Relaxed surfaces of CoGa2S4 (I-4)

Miller indices refer to the conventional cell with roughly a = 5.3 Å, c = 10.5 Å. A slab's termination, or an adsorbate's site, needn't be the most stable one. Unless it was free, the lattice is the bulk crystal's, which may come from another functional.

A (101) slab (4 Co, 8 Ga and 16 S atoms), relaxed in r2SCAN with the first 14 atoms held:
28
Lattice="5.2724 0 0 -2.6367 5.8322 0 0 0 31.6697" pbc="T T F"
S 1.291 2.964 11.712
Co -0.001 4.757 12.308
S 3.978 0.696 12.858
Ga 2.636 2.437 13.483
S -1.293 4.176 14.107
Ga -0.001 0.116 14.659
S 1.294 1.91 15.256
S 1.291 5.343 16.414
Co 2.635 1.304 17.01
S -1.295 3.075 17.56
Ga 2.635 4.816 18.185
S 1.343 0.723 18.808
Ga -0.001 2.495 19.36
S 1.293 4.289 19.958
S 1.275 0.606 6.949
Co 0.229 2.218 7.932
S 1.355 4.155 8.135
Ga 2.552 0.058 8.669
S 3.913 1.758 9.463
Ga 2.638 3.598 9.946
S -1.314 5.347 10.557
S 3.942 1.922 21.146
Co 2.614 3.67 21.71
S -1.409 5.516 22.228
Ga -0.049 1.478 22.977
S 1.357 3.171 23.597
Ga 0.3 5.138 23.566
S 3.926 0.874 24.709

A (100) slab (8 Co, 16 Ga and 32 S atoms), relaxed in r2SCAN:
56
Lattice="10.5388 0 0 -5.2662 10.408 0 0 0 24.6171" pbc="T T F"
S 1.345 3.999 6.914
S 6.614 3.999 6.914
S 4.004 1.232 6.962
S 9.273 1.232 6.962
Ga 0.053 2.67 8.097
Ga 5.323 2.67 8.097
Co 2.392 4.929 8.549
Co 7.662 4.929 8.549
Ga 2.984 0.427 8.689
Ga 8.253 0.427 8.689
S 1.252 6.566 9.633
S 6.522 6.566 9.633
S -1.286 9.041 9.635
S 3.984 9.041 9.635
S 1.246 1.339 9.689
S 6.515 1.339 9.689
S -1.278 3.796 9.67
S 3.992 3.796 9.67
Ga -0.031 5.192 10.954
Ga 5.238 5.192 10.954
Ga -2.656 7.795 11.003
Ga 2.613 7.795 11.003
Co -5.24 10.358 11.007
Co 0.029 10.358 11.007
S 3.954 1.292 12.294
S 9.223 1.292 12.294
S 1.335 3.864 12.254
S 6.604 3.864 12.254
S -1.317 6.496 12.323
S 3.952 6.496 12.323
S -3.966 9.069 12.361
S 1.304 9.069 12.361
Ga 0.025 2.592 13.613
Ga 5.294 2.592 13.613
Co 2.61 5.152 13.609
Co 7.879 5.152 13.609
Ga -2.599 10.395 13.663
Ga 2.67 10.395 13.663
S 1.389 6.54 14.926
S 6.659 6.54 14.926
S -1.354 8.999 14.949
S 3.915 8.999 14.949
S 1.385 1.361 14.983
S 6.654 1.361 14.983
S -1.345 3.836 14.982
S 3.924 3.836 14.982
Ga -0.347 5.629 15.929
Ga 4.922 5.629 15.929
Co -5.027 10.137 16.068
Co 0.243 10.137 16.068
Ga -2.688 7.872 16.518
Ga 2.581 7.872 16.518
S -1.369 6.435 17.655
S 3.9 6.435 17.655
S -3.98 9.201 17.701
S 1.289 9.201 17.701

A (110) slab (6 Co, 12 Ga and 24 S atoms), relaxed in r2SCAN with the first 14 atoms held:
42
Lattice="6.4006 0 0 2.2793 12.1218 0 0 0 23.3749" pbc="T T F"
S 3.228 2.224 10.737
Ga 5.367 3.029 10.738
S 5.44 5.313 10.741
S 7.568 8.285 10.737
Ga 3.306 9.089 10.738
S 3.38 11.374 10.741
S 6.399 2.287 12.638
Ga 2.167 3.028 12.602
S 2.169 5.32 12.566
Co 4.336 6.059 12.602
S 4.338 8.348 12.638
Ga 6.506 9.089 12.602
S 6.509 11.381 12.566
Co 8.676 12.12 12.602
S 3.283 2.381 7.017
S 5.405 5.289 7.003
S 7.623 8.442 7.017
S 3.344 11.35 7.003
Ga 2.907 0.309 7.462
Ga 7.247 6.37 7.461
Ga 0.004 0.002 8.799
Co 2.188 3.019 8.83
Ga 4.344 6.063 8.799
Co 6.528 9.08 8.83
S 6.41 2.298 8.861
S 2.206 5.284 8.901
S 4.35 8.359 8.861
S 6.546 11.345 8.901
Ga 3.184 0.009 14.443
Ga 7.524 6.07 14.443
S 3.265 2.289 14.492
S 5.394 5.215 14.496
S 7.605 8.35 14.492
S 3.333 11.275 14.496
Ga 6.279 0.296 16.015
Ga 4.219 6.357 16.016
Co 1.99 3.114 16.144
Co 6.329 9.175 16.144
S 2.183 5.387 16.384
S 6.522 11.448 16.385
S 0.475 1.939 17.252
S 4.817 7.999 17.253

A (103) slab (4 Co, 8 Ga and 16 S atoms), relaxed in r2SCAN with the first 12 atoms held:
28
Lattice="5.2724 0 0 2.6366 9.4648 0 0 0 24.9073" pbc="T T F"
Co 2.635 6.387 10.281
S 6.566 8.198 10.683
Ga 5.271 0.555 11.005
S 3.927 2.374 11.329
Ga 5.271 4.187 11.73
S 3.977 6.042 12.103
S 1.343 0.132 12.805
Co 2.634 1.985 13.178
S 1.293 3.796 13.581
Ga 2.635 5.618 13.903
S 6.563 7.437 14.226
Ga 2.635 9.25 14.628
S 6.508 9.048 6.942
S 4.369 3.328 6.968
Co 5.035 1.293 7.627
Ga 5.009 4.812 8.334
S 3.91 6.766 8.422
Ga 5.331 8.618 8.736
S 1.345 0.984 9.236
S 1.341 4.522 9.92
S 4.039 1.708 15.001
S 3.948 5.173 15.721
Co 5.286 7.046 16.111
Ga 2.418 1.381 16.486
S 3.927 8.916 16.522
Ga 2.262 4.937 17.205
S 1.689 2.894 17.869
S 6.406 6.604 17.983
